Relaxed point defects in AlGaAs2 (P-4m2)

Each is one defect in a periodic cell, named by the atoms that it adds and removes. Nearby atoms may have rearranged, and its site needn't be the most stable one. Unless it was free, the lattice is the bulk crystal's, which may come from another functional.

One Al vacancy (Al15As32Ga16, net moment 1.4 μB), relaxed in r2SCAN:
63
Lattice="-8.0265 -8.0265 0 8.0265 -8.0265 0 0 24.0794 11.3356" pbc="T T T"
Al 0 -12.093 0.013
Al 0 -8.026 0
Al -4.013 -4.013 0
Al 0 -3.96 0.013
Al 4.013 -4.013 0
As 0 -1.875 1.314
As 0 1.875 1.314
As 0 -10.046 1.416
As -4.019 -6.023 1.412
As 0 -6.007 1.416
As 4.019 -6.023 1.412
As -4.008 -2.003 1.412
As 4.008 -2.003 1.412
Ga -2.012 -6.016 2.831
Ga 2.012 -6.016 2.831
Ga -6.014 -2.01 2.831
Ga -1.958 -1.99 2.784
Ga 1.958 -1.99 2.784
Ga 6.014 -2.01 2.831
Ga -1.958 1.99 2.784
Ga 1.958 1.99 2.784
As -2 -4.001 4.244
As 2 -4.001 4.244
As -2.006 0 4.243
As 2.006 0 4.243
As -2 4.001 4.244
As 2 4.001 4.244
As -6.021 0 4.252
As 6.021 0 4.252
Al -4.01 0 5.667
Al 0 0 5.659
Al 4.01 0 5.667
Al -4.013 4.013 5.668
Al 0 4.017 5.669
Al 4.013 4.013 5.668
Al 0 8.026 5.676
Al 0 12.036 5.669
As 0 2.005 7.083
As -4.001 6.026 7.092
As 0 6.021 7.092
As 4.001 6.026 7.092
As -4.001 10.027 7.092
As 0 10.032 7.092
As 4.001 10.027 7.092
As 0 14.047 7.083
Ga -6.016 10.039 8.504
Ga 6.016 10.039 8.504
Ga -2.01 14.041 8.504
Ga 2.01 14.041 8.504
Ga -1.99 6.068 8.551
Ga 1.99 6.068 8.551
Ga -1.99 9.985 8.551
Ga 1.99 9.985 8.551
As -6.023 12.045 9.923
As -2.003 12.034 9.923
As 2.003 12.034 9.923
As 6.023 12.045 9.923
As -2.02 16.053 9.92
As 2.02 16.053 9.92
As -1.875 8.026 10.022
As 1.875 8.026 10.022
Al -4.066 16.053 11.322
Al 4.066 16.053 11.322
